Relaxed crystal structures

CaCo2Te3O8Cl2 (P21/c), relaxed in r2SCAN+U+rVV10:
{"group": "P2_1/c", "cell": {"a": 6.544, "b": 8.934, "c": 18.509, "beta": 102.25}, "sites": [["Ca", "4e", 0.0131, 0.128, 0.2746], ["Co", "4e", 0.3015, 0.5517, 0.6858], ["Co", "4e", 0.4368, 0.7577, 0.823], ["Te", "4e", 0.0597, 0.2192, 0.6041], ["Te", "4e", 0.244, 0.0729, 0.8808], ["Te", "4e", 0.4222, 0.6018, 0.1337], ["Cl", "4e", 0.2111, 0.6036, 0.5551], ["Cl", "4e", 0.4352, 0.1973, 0.5432], ["O", "4e", 0.0047, 0.0877, 0.8037], ["O", "4e", 0.1209, 0.0243, 0.643], ["O", "4e", 0.1446, 0.7816, 0.8434], ["O", "4e", 0.2598, 0.1856, 0.179], ["O", "4e", 0.3064, 0.2228, 0.3593], ["O", "4e", 0.3345, 0.7194, 0.2066], ["O", "4e", 0.4083, 0.5084, 0.3204], ["O", "4e", 0.3999, 0.5308, 0.8027]]}

Co3Si4O10Cl2 (C2/m), relaxed in r2SCAN+U+rVV10:
{"group": "C2/m", "cell": {"a": 5.37, "b": 9.286, "c": 9.23, "beta": 91.46}, "sites": [["Co", "2a", 0, 0, 0], ["Co", "4g", 0, 0.3257, 0], ["Si", "8j", 0.3465, 0.334, 0.2978], ["O", "8j", 0.3373, 0.336, 0.1188], ["O", "8j", 0.6021, 0.2531, 0.3519], ["O", "4i", 0.3441, 0.5, 0.3551], ["Cl", "4i", 0.3439, 0, 0.1677]]}

Mg3Si4O10Cl2 (C2/m), relaxed in r2SCAN+U+rVV10:
{"group": "C2/m", "cell": {"a": 5.369, "b": 9.304, "c": 9.188, "beta": 91.69}, "sites": [["Mg", "2a", 0, 0, 0], ["Mg", "4g", 0, 0.3184, 0], ["Si", "8j", 0.3448, 0.3343, 0.2962], ["O", "8j", 0.3351, 0.3367, 0.1165], ["O", "8j", 0.6001, 0.2525, 0.3504], ["O", "4i", 0.3449, 0.5, 0.3542], ["Cl", "4i", 0.3466, 0, 0.1685]]}

Co3Ge2O5Cl4 (Cm), relaxed in r2SCAN+U+rVV10:
{"group": "Cm", "cell": {"a": 5.708, "b": 9.884, "c": 7.928, "beta": 103.96}, "sites": [["Co", "2a", 0, 0, 0], ["Co", "4b", 0.0265, 0.3261, -0.0001], ["Ge", "4b", 0.4729, 0.3333, 0.3635], ["O", "4b", 0.3954, 0.3333, 0.1323], ["O", "2a", 0.4973, 0.5, 0.4404], ["O", "4b", 0.7494, 0.2508, 0.4405], ["Cl", "2a", 0.4161, 0, 0.1925], ["Cl", "2a", 0.6152, 0, 0.8071], ["Cl", "4b", 0.6248, 0.3361, 0.8125]]}

CuCo3Si4O10Cl3 (Cm), relaxed in r2SCAN+U+rVV10:
{"group": "Cm", "cell": {"a": 5.387, "b": 9.351, "c": 11.312, "beta": 99.29}, "sites": [["Co", "2a", 0, 0, 0], ["Co", "4b", -0.0011, 0.321, -0.0006], ["Si", "4b", 0.4127, 0.3341, 0.248], ["Si", "4b", 0.5882, 0.3344, 0.7546], ["O", "4b", 0.3621, 0.3365, 0.1008], ["O", "4b", 0.6401, 0.3379, 0.9049], ["O", "4b", 0.6782, 0.2505, 0.2923], ["O", "4b", 0.324, 0.2509, 0.7154], ["O", "2a", 0.4288, 0.5, 0.2945], ["O", "2a", 0.5738, 0.5, 0.7118], ["Cl", "2a", 0.3817, 0, 0.1443], ["Cl", "2a", 0.6181, 0, 0.8664], ["Cu", "2a", 0.4439, 0, 0.3436], ["Cl", "2a", 0.5105, 0, 0.5293]]}

HgCo3Si4O11Cl2 (Cm), relaxed in r2SCAN+U+rVV10:
{"group": "Cm", "cell": {"a": 5.393, "b": 9.326, "c": 11.052, "beta": 99.55}, "sites": [["Co", "2a", 0, 0, 0], ["Co", "4b", -0.0302, 0.333, -0.0007], ["Si", "4b", 0.3934, 0.3338, 0.247], ["Si", "4b", 0.5608, 0.3328, 0.7473], ["O", "4b", 0.3434, 0.3358, 0.1001], ["O", "4b", 0.6111, 0.331, 0.8992], ["O", "4b", 0.6607, 0.2503, 0.2968], ["O", "4b", 0.2948, 0.2503, 0.7013], ["O", "2a", 0.4112, 0.5, 0.2988], ["O", "2a", 0.5469, 0.5, 0.7028], ["O", "2a", 0.3532, 0, 0.1049], ["Cl", "2a", 0.6013, 0, 0.8593], ["Hg", "2a", 0.4114, 0, 0.2969], ["Cl", "2a", 0.4789, 0, 0.5066]]}

HgCo12Si16O41Cl8 (Cm), relaxed in r2SCAN+U+rVV10:
{"group": "Cm", "cell": {"a": 10.719, "b": 18.585, "c": 10.574, "beta": 100.2}, "sites": [["Co", "2a", 0.0099, 0, 0.0051], ["Co", "2a", 0.5, 0, 0], ["Co", "4b", 0.25, 0.2491, 0.0005], ["Co", "4b", -0.0006, 0.1614, 0.0002], ["Co", "4b", 0.4982, 0.1612, 0.0003], ["Co", "4b", 0.2503, 0.4115, 0.0008], ["Co", "4b", 0.7463, 0.4164, 0.0029], ["Si", "4b", 0.2106, 0.1686, 0.2654], ["Si", "4b", 0.711, 0.1671, 0.2671], ["Si", "4b", 0.4579, 0.416, 0.266], ["Si", "4b", 0.9637, 0.4162, 0.2657], ["Si", "4b", 0.2879, 0.1664, 0.737], ["Si", "4b", 0.7884, 0.1673, 0.7354], ["Si", "4b", 0.5374, 0.4169, 0.7345], ["Si", "4b", 0.0392, 0.4169, 0.7363], ["O", "4b", 0.1823, 0.1678, 0.1081], ["O", "4b", 0.6831, 0.1683, 0.109], ["O", "4b", 0.4334, 0.4176, 0.1088], ["O", "4b", 0.9335, 0.4185, 0.1085], ["O", "4b", 0.3151, 0.1665, 0.8964], ["O", "4b", 0.8164, 0.1683, 0.8946], ["O", "4b", 0.5648, 0.4172, 0.8926], ["O", "4b", 0.0677, 0.4181, 0.8955], ["O", "4b", 0.3451, 0.1258, 0.3134], ["O", "4b", 0.8443, 0.1256, 0.318], ["O", "4b", 0.5937, 0.3745, 0.3142], ["O", "4b", 0.0958, 0.3748, 0.3177], ["O", "4b", 0.1533, 0.1262, 0.6871], ["O", "4b", 0.6547, 0.1256, 0.6872], ["O", "4b", 0.4038, 0.3748, 0.6855], ["O", "4b", 0.9061, 0.3745, 0.6899], ["O", "2a", 0.4715, 0, 0.3167], ["O", "2a", 0.9675, 0, 0.3158], ["O", "4b", 0.22, 0.2503, 0.3196], ["O", "2a", 0.5333, 0, 0.687], ["O", "2a", 0.0267, 0, 0.6847], ["O", "4b", 0.2798, 0.2495, 0.6864], ["O", "2a", 0.1876, 0, 0.1054], ["Cl", "2a", 0.6928, 0, 0.1507], ["Cl", "4b", 0.4426, 0.2499, 0.1505], ["Cl", "2a", 0.307, 0, 0.8499], ["Cl", "2a", 0.8093, 0, 0.857], ["Cl", "4b", 0.5563, 0.2495, 0.8536], ["Hg", "2a", 0.2183, 0, 0.3051], ["Cl", "2a", 0.253, 0, 0.5236]]}

Hg2Co12Si16O41Cl8 (Cm), relaxed in r2SCAN+U+rVV10:
{"group": "Cm", "cell": {"a": 10.712, "b": 18.565, "c": 13.931, "beta": 98.01}, "sites": [["Co", "2a", 0.009, 0, 0.003], ["Co", "2a", 0.4946, 0, -0.006], ["Co", "4b", 0.2444, 0.2487, -0.0053], ["Co", "4b", -0.0066, 0.1615, -0.0055], ["Co", "4b", 0.4921, 0.1612, -0.0057], ["Co", "4b", 0.2445, 0.4117, -0.005], ["Co", "4b", 0.7398, 0.4186, 0.0008], ["Si", "4b", 0.1945, 0.1685, 0.1942], ["Si", "4b", 0.6949, 0.1672, 0.1957], ["Si", "4b", 0.4421, 0.416, 0.1948], ["Si", "4b", 0.9477, 0.4163, 0.1944], ["Si", "4b", 0.2922, 0.1659, 0.797], ["Si", "4b", 0.793, 0.1675, 0.7956], ["Si", "4b", 0.5424, 0.4171, 0.7957], ["Si", "4b", 0.0434, 0.417, 0.7954], ["O", "4b", 0.1721, 0.1679, 0.076], ["O", "4b", 0.6731, 0.1683, 0.0766], ["O", "4b", 0.4233, 0.4174, 0.0767], ["O", "4b", 0.9241, 0.4186, 0.0763], ["O", "4b", 0.3132, 0.1658, 0.9171], ["O", "4b", 0.8146, 0.1686, 0.9156], ["O", "4b", 0.5641, 0.4175, 0.9151], ["O", "4b", 0.0661, 0.4182, 0.9156], ["O", "4b", 0.3272, 0.1256, 0.2311], ["O", "4b", 0.8265, 0.1256, 0.2345], ["O", "4b", 0.5762, 0.3747, 0.2321], ["O", "4b", 0.0778, 0.3749, 0.2342], ["O", "4b", 0.1599, 0.1255, 0.759], ["O", "4b", 0.6612, 0.1257, 0.759], ["O", "4b", 0.4107, 0.3748, 0.759], ["O", "4b", 0.9116, 0.3752, 0.7605], ["O", "2a", 0.4537, 0, 0.2339], ["O", "2a", 0.9501, 0, 0.2333], ["O", "4b", 0.2021, 0.2502, 0.2356], ["O", "2a", 0.5387, 0, 0.7578], ["O", "2a", 0.0341, 0, 0.7576], ["O", "4b", 0.2862, 0.2492, 0.7589], ["O", "2a", 0.1796, 0, 0.0852], ["Cl", "2a", 0.6813, 0, 0.1085], ["Cl", "4b", 0.4312, 0.2498, 0.1084], ["Cl", "2a", 0.3063, 0, 0.8825], ["Cl", "2a", 0.8111, 0, 0.8881], ["Cl", "4b", 0.556, 0.2495, 0.884], ["Hg", "2a", 0.2057, 0, 0.2498], ["Hg", "2a", 0.2343, 0, 0.4352], ["Cl", "2a", 0.2588, 0, 0.6032]]}

Hg2Co12Si16O41Cl8 (Cm), relaxed in r2SCAN+U+rVV10:
{"group": "Cm", "cell": {"a": 10.727, "b": 18.592, "c": 10.901, "beta": 99.62}, "sites": [["Co", "2a", 0.0099, 0, 0.005], ["Co", "2a", 0.4952, 0, -0.0043], ["Co", "4b", 0.2463, 0.2488, -0.0032], ["Co", "4b", -0.0041, 0.1617, -0.0039], ["Co", "4b", 0.4942, 0.1616, -0.0035], ["Co", "4b", 0.2467, 0.4125, -0.003], ["Co", "4b", 0.7431, 0.417, 0.001], ["Si", "4b", 0.2048, 0.1684, 0.2533], ["Si", "4b", 0.705, 0.1675, 0.2535], ["Si", "4b", 0.4528, 0.4159, 0.2532], ["Si", "4b", 0.9576, 0.4161, 0.2529], ["Si", "4b", 0.2865, 0.1661, 0.7418], ["Si", "4b", 0.7873, 0.1677, 0.7417], ["Si", "4b", 0.5369, 0.4169, 0.7407], ["Si", "4b", 0.0372, 0.4169, 0.7415], ["O", "4b", 0.178, 0.1675, 0.1012], ["O", "4b", 0.6783, 0.1686, 0.1003], ["O", "4b", 0.4303, 0.4175, 0.1013], ["O", "4b", 0.9289, 0.4184, 0.1008], ["O", "4b", 0.3122, 0.1661, 0.896], ["O", "4b", 0.8138, 0.1689, 0.8958], ["O", "4b", 0.5633, 0.4171, 0.894], ["O", "4b", 0.0636, 0.418, 0.8954], ["O", "4b", 0.3387, 0.1256, 0.2999], ["O", "4b", 0.838, 0.126, 0.3021], ["O", "4b", 0.588, 0.3748, 0.3011], ["O", "4b", 0.0891, 0.3745, 0.3022], ["O", "4b", 0.1526, 0.1258, 0.6933], ["O", "4b", 0.6541, 0.1258, 0.6955], ["O", "4b", 0.4036, 0.3746, 0.6945], ["O", "4b", 0.9046, 0.3748, 0.6953], ["O", "2a", 0.4644, 0, 0.3017], ["O", "2a", 0.9623, 0, 0.3013], ["O", "4b", 0.2137, 0.2502, 0.3052], ["O", "2a", 0.5313, 0, 0.6937], ["O", "2a", 0.0271, 0, 0.6929], ["O", "4b", 0.279, 0.2493, 0.6933], ["O", "2a", 0.1852, 0, 0.1048], ["Cl", "2a", 0.6881, 0, 0.1414], ["Cl", "4b", 0.4377, 0.2496, 0.1422], ["Cl", "2a", 0.3038, 0, 0.8509], ["Cl", "2a", 0.8084, 0, 0.8592], ["Cl", "4b", 0.554, 0.2496, 0.8542], ["Hg", "2a", 0.2141, 0, 0.3013], ["Cl", "2a", 0.2485, 0, 0.5143], ["Hg", "2a", 0.7466, 0, 0.5002]]}

Hg2Co12Si16O41Cl8 (Cm), relaxed in r2SCAN+U+rVV10:
{"group": "Cm", "cell": {"a": 10.727, "b": 18.593, "c": 12.923, "beta": 123.75}, "sites": [["Co", "2a", 0.0124, 0, 0.005], ["Co", "2a", 0.4931, 0, -0.0041], ["Co", "4b", 0.2447, 0.2488, -0.0032], ["Co", "4b", -0.0061, 0.1617, -0.004], ["Co", "4b", 0.4927, 0.1616, -0.0033], ["Co", "4b", 0.2451, 0.4125, -0.0032], ["Co", "4b", 0.7438, 0.417, 0.0013], ["Si", "4b", 0.3314, 0.1685, 0.2534], ["Si", "4b", 0.8317, 0.1674, 0.2536], ["Si", "4b", 0.5792, 0.4159, 0.2531], ["Si", "4b", 0.084, 0.4161, 0.2532], ["Si", "4b", 0.1576, 0.1662, 0.7419], ["Si", "4b", 0.6583, 0.1677, 0.7417], ["Si", "4b", 0.4072, 0.4169, 0.7407], ["Si", "4b", 0.9083, 0.4169, 0.7416], ["O", "4b", 0.2285, 0.1675, 0.1012], ["O", "4b", 0.7284, 0.1686, 0.1004], ["O", "4b", 0.4809, 0.4175, 0.1012], ["O", "4b", 0.9793, 0.4183, 0.101], ["O", "4b", 0.2602, 0.166, 0.896], ["O", "4b", 0.7619, 0.169, 0.8959], ["O", "4b", 0.5106, 0.4171, 0.894], ["O", "4b", 0.0111, 0.418, 0.8955], ["O", "4b", 0.4886, 0.1256, 0.3001], ["O", "4b", 0.9889, 0.126, 0.3021], ["O", "4b", 0.7384, 0.3748, 0.3012], ["O", "4b", 0.2401, 0.3745, 0.3024], ["O", "4b", -0.0005, 0.1254, 0.6927], ["O", "4b", 0.5021, 0.1262, 0.6962], ["O", "4b", 0.2519, 0.3742, 0.6951], ["O", "4b", 0.7516, 0.3752, 0.6947], ["O", "2a", 0.6151, 0, 0.3019], ["O", "2a", 0.1128, 0, 0.3013], ["O", "4b", 0.3662, 0.2502, 0.3053], ["O", "2a", 0.3766, 0, 0.6938], ["O", "2a", 0.8754, 0, 0.6928], ["O", "4b", 0.1258, 0.2493, 0.6933], ["O", "2a", 0.2377, 0, 0.1052], ["Cl", "2a", 0.7588, 0, 0.1414], ["Cl", "4b", 0.5088, 0.2496, 0.1423], ["Cl", "2a", 0.2296, 0, 0.8513], ["Cl", "2a", 0.7378, 0, 0.8588], ["Cl", "4b", 0.4812, 0.2496, 0.8542], ["Hg", "2a", 0.3648, 0, 0.3018], ["Cl", "2a", 0.5049, 0, 0.5148], ["Hg", "2a", -0.0033, 0, 0.4996]]}
